Relaxed structures from a DFT study of H on N's site at the threading screw (c-type) dislocation in GaN (P63mc)

They can include metastable forms and reference structures, such as a clean host or a free molecule. Learned potentials proposed many of the starting structures, and made any amorphous part.

The defect in the dipole's cell (Ga336HN335), relaxed in r2SCAN:
672
Lattice="17.5781 -19.2567 2.5678 20.6375 19.2567 -2.5087 0 0 10.3674" pbc="T T T"
N 15.397 13.27 -1.35
N 16.97 10.524 -1.319
N 23.312 10.565 -1.3
N 24.901 13.326 -1.284
N 20.14 10.55 -1.231
N 18.556 13.304 -1.16
N 21.728 13.321 -1.144
N 23.305 16.088 -0.974
Ga 13.744 8.694 -0.904
Ga 26.517 8.725 -0.894
N 20.138 16.075 -0.916
Ga 15.35 11.431 -0.773
Ga 15.337 5.947 -0.653
Ga 24.902 5.995 -0.697
Ga 16.938 8.695 -0.671
Ga 23.321 8.73 -0.67
Ga 24.926 11.473 -0.728
Ga 20.13 8.714 -0.593
Ga 18.537 11.45 -0.598
Ga 21.731 11.467 -0.586
Ga 18.532 5.96 -0.509
Ga 21.721 5.977 -0.522
Ga 16.944 14.186 -0.532
Ga 23.329 14.217 -0.495
Ga 23.304 3.239 -0.373
Ga 20.136 14.203 -0.433
Ga 16.942 3.211 -0.33
Ga 20.128 3.222 -0.291
N 4.252 3.243 -0.241
Ga 18.549 16.937 -0.193
Ga 21.723 16.958 -0.2
Ga 12.194 0.46 0.021
Ga 15.377 0.464 -0.012
Ga 18.555 0.467 -0.008
Ga 21.723 0.478 -0.015
N 32.808 3.199 0.038
N 7.496 3.233 0.065
N 9.265 0.388 0.237
Ga 2.639 2.288 0.246
Ga 23.373 -2.267 0.354
Ga 5.831 2.288 0.361
Ga 34.463 2.259 0.418
N 28.207 -3.243 0.479
Ga 13.822 -2.288 0.479
N 9.051 5.956 0.507
N 31.222 5.954 0.474
Ga 26.572 -2.268 0.58
N 29.565 3.187 0.645
Ga 31.248 2.208 0.667
N 10.618 8.713 0.703
N 29.654 8.726 0.732
Ga 24.983 -5.018 0.765
N 8.949 -3.15 0.779
N 10.736 3.217 0.812
N 7.432 -5.93 0.922
Ga 12.242 -5.028 0.907
Ga 10.634 -2.246 0.939
Ga 9.05 2.387 0.878
Ga 7.394 5.036 0.878
Ga 32.864 5.01 0.851
N 28.055 5.965 0.917
N 12.216 5.949 0.978
Ga 10.649 -7.777 1.141
Ga 26.564 -7.784 1.081
N 13.787 8.705 1.052
N 26.481 8.733 1.062
Ga 28.145 -5.007 1.193
Ga 8.985 7.786 1.154
N 15.383 11.453 1.182
N 24.898 11.496 1.227
N 31.461 -3.266 1.254
N 5.82 -3.168 1.324
N 26.408 3.246 1.28
Ga 29.699 5.012 1.3
N 15.362 5.924 1.303
N 24.868 5.987 1.256
N 16.955 8.693 1.283
N 23.298 8.734 1.283
Ga 9.065 -4.989 1.365
N 13.792 3.138 1.439
Ga 10.579 5.027 1.396
N 18.537 5.938 1.445
N 21.708 5.958 1.432
N 20.127 8.711 1.36
N 18.548 11.463 1.355
N 21.72 11.483 1.367
N 16.976 14.219 1.423
Ga 7.478 -7.775 1.498
Ga 29.734 -7.798 1.461
Ga 12.158 7.791 1.545
Ga 28.11 7.802 1.536
N 20.138 14.233 1.52
N 23.311 14.25 1.46
N 34.562 -3.19 1.574
Ga 29.937 -2.119 1.603
N 27.844 0.509 1.63
N 16.957 3.167 1.626
N 23.289 3.201 1.582
Ga 31.339 -5.094 1.74
N 7.167 -0.374 1.669
N 20.128 3.185 1.664
Ga 13.748 10.544 1.666
Ga 26.522 10.565 1.715
Ga 5.881 -5.035 1.791
N 4.175 -0.394 1.819
Ga 28.023 2.384 1.786
Ga 26.489 5.094 1.789
Ga 15.338 7.785 1.849
Ga 24.914 7.828 1.839
N 18.559 16.985 1.761
N 21.722 16.998 1.755
Ga 7.402 -2.255 1.895
N 1.046 -0.416 1.876
N 32.967 -0.419 1.935
H 28.74 0.096 1.89
N 15.402 0.394 1.944
N 18.566 0.418 1.948
N 21.727 0.429 1.942
N 24.863 0.433 1.886
Ga 13.744 5.028 1.872
Ga 16.942 10.53 1.912
Ga 23.328 10.565 1.931
Ga 15.356 13.269 1.882
Ga 24.932 13.316 1.945
N 36.118 -0.43 1.959
N 12.245 0.29 1.976
Ga 18.534 7.793 2.002
Ga 21.727 7.81 1.998
Ga 20.135 10.546 2
Ga 12.223 2.219 2.056
Ga 16.938 5.042 2.097
Ga 23.314 5.07 2.063
Ga 18.544 13.28 2.07
Ga 21.736 13.3 2.086
Ga 4.26 -2.282 2.201
N 20.196 -2.33 2.246
Ga 32.951 -2.348 2.226
Ga 24.891 2.327 2.23
N 2.626 2.35 2.202
Ga 20.129 5.054 2.154
N 15.399 -16.035 2.332
N 18.614 -16.024 2.268
N 17.008 -2.341 2.27
N 23.395 -2.323 2.315
Ga 8.809 0.345 2.312
Ga 15.37 2.286 2.315
N 5.808 2.38 2.311
Ga 20.142 16.033 2.315
Ga 23.332 16.053 2.255
N 13.832 -2.365 2.43
Ga 18.547 2.299 2.386
Ga 21.723 2.311 2.371
N 34.453 2.324 2.384
N 17 -13.294 2.513
N 20.212 -13.285 2.518
N 18.609 -5.077 2.477
N 21.809 -5.067 2.521
N 18.606 -10.552 2.609
N 17.007 -7.819 2.628
N 20.211 -7.81 2.613
N 15.415 -5.086 2.58
N 26.621 -2.318 2.556
Ga 2.619 0.461 2.607
Ga 5.726 0.474 2.594
N 31.235 2.354 2.648
N 13.786 -13.301 2.663
N 23.426 -13.284 2.696
N 15.399 -10.561 2.687
N 21.815 -10.544 2.685
N 25.013 -5.047 2.723
Ga 16.991 -0.457 2.692
Ga 20.155 -0.449 2.685
Ga 23.311 -0.431 2.692
Ga 26.426 -0.415 2.661
Ga 34.579 0.427 2.746
Ga 37.694 0.449 2.698
Ga 17.023 -16.977 2.825
N 13.809 -7.823 2.794
N 23.415 -7.798 2.75
Ga 13.839 -0.463 2.75
N 8.964 2.271 2.833
N 7.422 5.063 2.831
N 32.843 5.071 2.81
N 12.196 -10.547 2.911
N 25.019 -10.54 2.919
N 12.23 -5.096 2.859
N 10.678 -2.424 2.899
Ga 31.702 0.576 2.918
N 26.612 -7.773 3.039
Ga 18.608 -3.206 2.967
Ga 21.794 -3.193 2.995
Ga 4.208 3.215 2.986
Ga 15.417 -14.231 3.138
Ga 18.609 -14.221 3.071
N 10.608 -7.777 3.098
Ga 15.439 -3.215 3.062
Ga 10.716 -0.538 3.11
N 9.031 7.771 3.112
Ga 21.796 -14.216 3.154
Ga 17.015 -11.474 3.242
Ga 20.203 -11.464 3.243
Ga 17.025 -5.966 3.199
Ga 20.208 -5.953 3.174
N 28.226 -4.991 3.158
Ga 24.995 -3.162 3.157
Ga 32.887 3.211 3.25
Ga 15.428 -8.726 3.341
Ga 18.613 -8.715 3.255
Ga 21.8 -8.703 3.32
Ga 23.396 -5.937 3.299
N 9.011 -4.995 3.326
Ga 7.379 3.183 3.277
N 29.642 5.031 3.262
Ga 13.824 -11.478 3.39
Ga 23.388 -11.46 3.405
N 29.785 -7.78 3.419
Ga 13.851 -5.98 3.382
Ga 12.301 -3.245 3.363
N 10.624 4.973 3.358
Ga 24.983 -8.695 3.537
N 7.433 -7.757 3.455
N 12.201 7.755 3.503
N 28.068 7.797 3.493
Ga 12.237 -8.712 3.57
Ga 26.576 -5.913 3.599
N 29.963 -2.205 3.57
N 13.787 10.531 3.621
Ga 10.645 -11.476 3.679
Ga 10.655 -5.939 3.727
N 5.847 -4.982 3.749
N 31.403 -5.046 3.695
Ga 28.238 -3.125 3.667
N 27.924 2.387 3.728
N 26.437 5.086 3.744
Ga 8.978 5.93 3.731
Ga 31.285 5.946 3.704
N 26.488 10.565 3.671
N 13.79 4.986 3.83
N 15.371 7.765 3.804
N 24.884 7.822 3.793
N 15.377 13.304 3.833
Ga 9.063 -8.7 3.9
Ga 28.149 -8.702 3.877
N 7.432 -2.173 3.854
Ga 29.631 3.215 3.881
Ga 10.57 8.705 3.929
N 16.961 10.537 3.865
N 23.308 10.57 3.884
N 24.898 13.328 3.901
Ga 9.082 -3.168 3.984
N 12.236 2.175 4.001
Ga 10.563 3.14 4.005
N 23.291 5.047 4.017
N 18.545 7.781 3.955
N 21.716 7.8 3.951
Ga 29.701 8.717 3.959
N 20.135 10.555 3.953
N 18.546 13.313 4.025
N 21.722 13.326 4.041
Ga 7.48 -5.934 4.149
Ga 29.739 -5.947 4.06
N 16.957 5.012 4.051
N 20.127 5.029 4.107
Ga 28.1 5.972 4.141
N 33.007 -2.27 4.18
N 4.26 -2.234 4.157
N 24.854 2.294 4.185
Ga 12.15 5.934 4.205
N 23.297 16.091 4.211
N 15.374 2.245 4.269
N 18.546 2.263 4.341
N 21.71 2.275 4.325
Ga 13.744 8.701 4.279
Ga 26.517 8.728 4.29
N 20.119 16.082 4.27
Ga 31.364 -3.25 4.448
Ga 15.34 11.452 4.409
Ga 5.902 -3.179 4.549
N 5.854 0.536 4.526
Ga 26.454 3.307 4.534
Ga 15.337 5.95 4.53
Ga 24.898 6.008 4.491
Ga 16.934 8.703 4.512
Ga 23.318 8.735 4.515
Ga 24.925 11.475 4.456
N 16.968 -0.495 4.646
N 20.146 -0.486 4.639
N 23.302 -0.477 4.648
N 26.403 -0.45 4.618
N 2.657 0.501 4.559
Ga 20.127 8.718 4.591
Ga 18.532 11.457 4.586
Ga 21.727 11.471 4.598
N 13.771 -0.513 4.707
Ga 29.887 -0.534 4.666
N 34.548 0.475 4.699
N 37.698 0.489 4.652
Ga 27.955 0.636 4.68
Ga 13.737 3.199 4.662
Ga 18.531 5.963 4.674
Ga 21.719 5.981 4.663
Ga 16.934 14.2 4.656
Ga 23.325 14.219 4.689
N 17.014 -16.922 4.783
Ga 34.539 -3.248 4.804
N 31.503 0.486 4.774
Ga 23.304 3.246 4.811
Ga 20.129 14.208 4.751
N 18.594 -3.231 4.922
Ga 7.511 -0.404 4.908
N 4.253 3.242 4.943
Ga 16.943 3.212 4.853
Ga 20.13 3.224 4.893
N 18.606 -14.176 5.025
N 15.388 -3.238 5.018
N 21.802 -3.223 4.952
Ga 18.52 16.948 4.99
Ga 21.711 16.96 4.985
N 15.404 -14.187 5.095
N 21.804 -14.165 5.108
N 20.212 -5.965 5.128
N 25.023 -3.208 5.118
Ga 1.079 -0.467 5.109
Ga 4.269 -0.451 5.054
N 10.464 -0.409 5.091
Ga 24.873 0.517 5.127
N 17.005 -11.446 5.196
N 20.21 -11.437 5.197
N 18.61 -8.706 5.209
N 17.003 -5.972 5.153
Ga 33.012 -0.551 5.225
Ga 36.133 -0.488 5.201
Ga 12.195 0.461 5.205
Ga 15.378 0.465 5.172
Ga 18.558 0.468 5.178
Ga 21.726 0.482 5.175
N 7.496 3.232 5.248
N 32.835 3.221 5.208
N 13.802 -11.451 5.346
N 15.403 -8.712 5.296
N 21.818 -8.701 5.274
N 13.794 -5.969 5.338
N 23.424 -5.957 5.256
N 12.165 -3.211 5.327
N 23.413 -11.444 5.359
N 9.264 0.387 5.423
Ga 2.641 2.288 5.431
Ga 18.611 -16.049 5.496
N 12.198 -8.708 5.526
N 25.021 -8.709 5.493
Ga 17.003 -2.288 5.499
Ga 20.191 -2.282 5.473
Ga 23.383 -2.263 5.538
Ga 5.832 2.288 5.545
Ga 15.43 -16.06 5.558
N 10.607 -11.467 5.637
N 26.629 -5.945 5.558
N 28.288 -3.159 5.645
Ga 34.478 2.262 5.606
Ga 17.014 -13.304 5.742
Ga 20.197 -13.293 5.747
N 10.591 -5.94 5.686
Ga 18.61 -5.038 5.707
Ga 13.822 -2.287 5.662
N 9.051 5.953 5.691
N 31.229 5.954 5.662
Ga 18.608 -10.545 5.839
N 28.199 -8.723 5.834
Ga 20.205 -7.787 5.843
Ga 15.424 -5.043 5.81
Ga 21.799 -5.028 5.75
Ga 26.582 -2.244 5.754
N 29.611 3.179 5.82
Ga 13.832 -13.306 5.89
Ga 23.379 -13.296 5.922
Ga 15.422 -10.552 5.917
Ga 21.795 -10.538 5.914
N 9.02 -8.702 5.856
Ga 17.017 -7.795 5.858
Ga 31.302 2.261 5.911
N 10.618 8.707 5.886
N 29.655 8.724 5.916
Ga 13.832 -7.796 6.024
Ga 23.393 -7.779 5.979
N 29.793 -5.953 6.013
Ga 24.984 -5.008 5.954
N 8.948 -3.15 5.963
N 10.737 3.215 5.996
Ga 32.876 5.02 6.049
Ga 12.237 -10.549 6.138
Ga 24.98 -10.545 6.145
N 7.431 -5.928 6.106
Ga 12.243 -5.027 6.091
Ga 10.634 -2.246 6.123
Ga 9.05 2.385 6.061
Ga 7.394 5.035 6.061
N 28.065 5.953 6.097
N 12.217 5.946 6.161
N 13.789 8.699 6.234
N 26.484 8.726 6.245
Ga 10.65 -7.774 6.324
Ga 26.57 -7.771 6.263
Ga 8.984 7.783 6.338
Ga 28.152 -4.982 6.363
N 31.36 -3.161 6.399
N 24.893 5.958 6.445
N 15.387 11.445 6.362
N 24.9 11.493 6.411
Ga 9.064 -4.988 6.549
N 5.817 -3.166 6.508
N 26.49 3.172 6.483
Ga 29.705 5.003 6.489
N 15.365 5.921 6.487
N 16.958 8.688 6.465
N 20.132 8.707 6.544
N 23.307 8.723 6.468
N 18.55 11.462 6.539
Ga 29.734 -7.785 6.646
N 13.794 3.137 6.623
Ga 10.579 5.026 6.58
N 18.542 5.934 6.629
N 21.719 5.949 6.617
N 21.723 11.479 6.551
N 16.977 14.221 6.609
N 23.312 14.249 6.643
Ga 7.478 -7.773 6.682
Ga 12.159 7.788 6.729
Ga 28.112 7.793 6.719
N 20.14 14.232 6.704
N 34.516 -3.174 6.761
N 29.589 -0.297 6.787
N 28.228 0.311 6.79
N 16.963 3.165 6.81
N 20.142 3.179 6.848
N 23.321 3.182 6.767
Ga 13.752 10.535 6.849
Ga 31.321 -5.039 6.903
Ga 29.711 -2.256 6.863
N 7.164 -0.373 6.854
Ga 26.523 10.56 6.898
N 18.556 16.985 6.941
N 21.721 16.998 6.938
Ga 5.879 -5.034 6.975
N 4.169 -0.393 7.003
Ga 28.119 2.246 6.963
Ga 26.521 5.051 6.976
Ga 15.341 7.781 7.033
Ga 24.924 7.81 7.023
Ga 7.4 -2.254 7.079
N 1.029 -0.413 7.063
N 15.407 0.393 7.128
N 18.58 0.416 7.133
N 21.765 0.422 7.13
N 24.976 0.402 7.084
Ga 13.745 5.027 7.056
Ga 16.946 10.525 7.095
Ga 23.332 10.558 7.114
Ga 15.363 13.257 7.064
Ga 24.933 13.314 7.128
N 32.85 -0.404 7.167
N 36.067 -0.419 7.155
N 12.248 0.289 7.16
Ga 12.225 2.218 7.24
Ga 23.328 5.056 7.247
Ga 18.538 7.789 7.185
Ga 21.732 7.803 7.182
Ga 20.138 10.544 7.183
Ga 16.942 5.04 7.281
Ga 20.136 5.049 7.338
Ga 18.545 13.28 7.254
Ga 21.738 13.298 7.269
Ga 4.255 -2.282 7.385
N 20.203 -2.331 7.429
Ga 32.893 -2.321 7.427
N 2.621 2.35 7.386
Ga 24.93 2.301 7.42
Ga 23.332 16.053 7.437
N 15.41 -16.032 7.514
N 18.617 -16.023 7.451
N 17.012 -2.341 7.454
N 23.411 -2.331 7.496
Ga 8.806 0.344 7.498
Ga 15.373 2.286 7.499
N 5.806 2.38 7.494
Ga 20.14 16.034 7.496
N 13.834 -2.365 7.614
Ga 18.554 2.297 7.571
Ga 21.741 2.305 7.556
N 34.435 2.327 7.563
N 17.003 -13.293 7.697
N 20.213 -13.284 7.702
N 18.61 -5.076 7.66
N 21.811 -5.067 7.705
N 26.653 -2.379 7.725
N 13.793 -13.295 7.847
N 18.607 -10.551 7.792
N 17.008 -7.818 7.812
N 20.211 -7.81 7.796
N 15.416 -5.086 7.764
Ga 2.608 0.461 7.791
Ga 5.722 0.474 7.777
N 23.426 -13.286 7.88
N 15.401 -10.558 7.871
N 21.815 -10.545 7.869
N 23.414 -7.801 7.934
N 25.013 -5.056 7.909
Ga 13.842 -0.463 7.934
Ga 16.999 -0.457 7.875
Ga 26.584 -0.47 7.855
Ga 20.175 -0.449 7.868
Ga 23.367 -0.44 7.875
Ga 34.468 0.431 7.928
Ga 37.662 0.449 7.882
N 31.204 2.339 7.872
Ga 17.029 -16.976 8.012
N 13.81 -7.823 7.978
N 12.231 -5.096 8.043
Ga 31.195 0.422 7.956
N 8.963 2.27 8.017
N 32.835 5.042 8.004
N 7.421 5.061 8.015
N 12.197 -10.546 8.095
N 25.017 -10.546 8.101
N 10.679 -2.424 8.083
N 26.607 -7.791 8.218
Ga 15.441 -3.215 8.245
Ga 18.613 -3.205 8.151
Ga 21.802 -3.192 8.179
Ga 4.205 3.214 8.169
Ga 15.421 -14.229 8.325
Ga 18.611 -14.221 8.255
Ga 21.796 -14.217 8.338
N 10.608 -7.777 8.282
N 28.222 -5.049 8.32
Ga 25.007 -3.169 8.348
Ga 10.717 -0.538 8.292
N 9.029 7.767 8.296
Ga 17.016 -11.473 8.426
Ga 20.203 -11.464 8.427
Ga 18.614 -8.714 8.439
Ga 17.026 -5.965 8.383
Ga 20.209 -5.953 8.358
Ga 32.846 3.156 8.444
Ga 15.429 -8.725 8.526
Ga 21.799 -8.705 8.504
Ga 23.394 -5.941 8.484
N 9.011 -4.995 8.51
Ga 12.301 -3.245 8.547
Ga 7.378 3.181 8.461
N 10.623 4.971 8.541
N 29.625 5.017 8.451
Ga 13.827 -11.474 8.576
Ga 23.386 -11.463 8.588
N 7.433 -7.759 8.639
N 29.787 -7.796 8.603
Ga 13.852 -5.98 8.565
Ga 24.979 -8.704 8.72
N 12.2 7.75 8.687
N 28.065 7.791 8.676
Ga 12.237 -8.712 8.754
Ga 26.571 -5.939 8.785
N 29.94 -2.347 8.785
N 13.79 10.521 8.806
Ga 10.646 -11.476 8.865
Ga 10.655 -5.939 8.91
N 31.413 -5.069 8.858
N 5.847 -4.983 8.933
Ga 28.218 -3.228 8.935
N 27.923 2.265 8.919
N 26.445 5.056 8.926
Ga 8.977 5.927 8.915
Ga 31.279 5.93 8.883
N 26.488 10.562 8.854
N 7.432 -2.173 9.038
N 13.789 4.984 9.013
N 15.372 7.761 8.988
N 24.888 7.81 8.975
Ga 9.062 -8.701 9.084
Ga 28.148 -8.71 9.061
Ga 29.607 3.19 9.053
N 18.549 7.776 9.138
N 21.719 7.795 9.134
Ga 10.569 8.699 9.113
Ga 29.699 8.712 9.142
Ga 29.747 -5.967 9.24
Ga 9.082 -3.169 9.167
N 12.235 2.174 9.185
Ga 10.562 3.138 9.188
N 16.958 5.01 9.235
N 23.292 5.039 9.2
Ga 7.48 -5.935 9.333
N 4.26 -2.235 9.34
N 20.128 5.026 9.29
Ga 28.096 5.966 9.328
N 32.99 -2.277 9.376
N 24.845 2.273 9.368
Ga 12.149 5.931 9.389
N 15.373 2.244 9.452
N 18.544 2.262 9.524
N 21.707 2.272 9.508
Ga 31.373 -3.302 9.667
Ga 5.902 -3.179 9.732
N 2.654 0.501 9.742
N 5.853 0.536 9.709
Ga 26.462 3.265 9.698
N 16.965 -0.496 9.829
N 20.141 -0.488 9.82
N 23.29 -0.488 9.823
N 26.382 -0.51 9.795
N 37.689 0.489 9.834
Ga 13.736 3.198 9.846
N 13.77 -0.514 9.89
N 31.374 0.455 9.925
N 34.527 0.48 9.879
N 17.005 -16.923 9.968
Ga 34.535 -3.242 9.986
Ga 29.847 -0.771 10.021
Ga 27.981 0.523 9.967
N 18.591 -3.233 10.106
N 21.793 -3.227 10.135
Ga 7.51 -0.404 10.091
N 18.603 -14.178 10.209
N 15.387 -3.239 10.201
Ga 4.267 -0.451 10.236
N 15.4 -14.192 10.28
N 21.801 -14.167 10.291
N 17.002 -5.974 10.337
N 20.209 -5.968 10.312
N 25.001 -3.221 10.307
Ga 1.073 -0.465 10.289
Ga 32.941 -0.505 10.321
N 10.464 -0.409 10.273
Ga 24.871 0.494 10.293
N 17.003 -11.449 10.38
N 20.208 -11.439 10.38
N 18.608 -8.708 10.392
N 23.418 -5.965 10.441
Ga 36.115 -0.485 10.367
N 13.798 -11.46 10.531
N 23.41 -11.448 10.543
N 15.401 -8.715 10.48
N 21.814 -8.705 10.458
N 13.793 -5.971 10.522
N 12.164 -3.212 10.511
Ga 15.412 -16.069 10.741
Ga 18.604 -16.052 10.679
N 12.197 -8.712 10.711
N 25.015 -8.72 10.677
N 26.617 -5.976 10.743
Ga 17.001 -2.289 10.683
Ga 20.187 -2.283 10.656
N 10.604 -11.476 10.821
Ga 17.009 -13.307 10.926
Ga 20.195 -13.295 10.931
N 10.59 -5.942 10.87
Ga 18.608 -5.039 10.89
Ga 21.796 -5.03 10.933
Ga 18.606 -10.547 11.022
N 9.02 -8.706 11.04
N 28.196 -8.733 11.018
Ga 17.016 -7.797 11.042
Ga 20.203 -7.789 11.026
Ga 15.423 -5.044 10.994
Ga 13.821 -13.32 11.073
Ga 23.377 -13.299 11.106
Ga 15.419 -10.557 11.1
Ga 21.793 -10.541 11.098
Ga 13.83 -7.799 11.208
Ga 23.391 -7.784 11.162
N 29.795 -5.971 11.199
Ga 12.234 -10.555 11.322
Ga 24.977 -10.551 11.33
